Relaxed crystal structures

RbYP2O6 (P-31c), relaxed in r2SCAN:
{"group": "P-31c", "cell": {"a": 5.678, "c": 11.258}, "sites": [["Y", "2b", 0, 0, 0], ["Rb", "2d", "2/3", "1/3", 0.25], ["P", "4f", "1/3", "2/3", 0.151], ["O", "12i", 0.2317, 0.3731, 0.1133]]}

KYP2O6 (P-31c), relaxed in r2SCAN:
{"group": "P-31c", "cell": {"a": 5.548, "c": 11.268}, "sites": [["Y", "2b", 0, 0, 0], ["K", "2d", "2/3", "1/3", 0.25], ["P", "4f", "1/3", "2/3", 0.1517], ["O", "12i", 0.2665, 0.375, 0.1142]]}

KYP2O6 (P63/mmc), relaxed in r2SCAN:
{"group": "P6_3/mmc", "cell": {"a": 5.671, "c": 11.379}, "sites": [["Y", "2a", 0, 0, 0], ["K", "2d", "2/3", "1/3", 0.25], ["P", "4f", "1/3", "2/3", 0.1525], ["O", "12k", 0.1844, 0.3688, 0.1153]]}

Sr2YPO6 (Fm-3m), relaxed in r2SCAN:
{"group": "Fm-3m", "cell": {"a": 7.841}, "sites": [["Y", "4a", 0, 0, 0], ["P", "4b", 0.5, 0.5, 0.5], ["Sr", "8c", 0.25, 0.25, 0.25], ["O", "24e", 0.28, 0, 0]]}
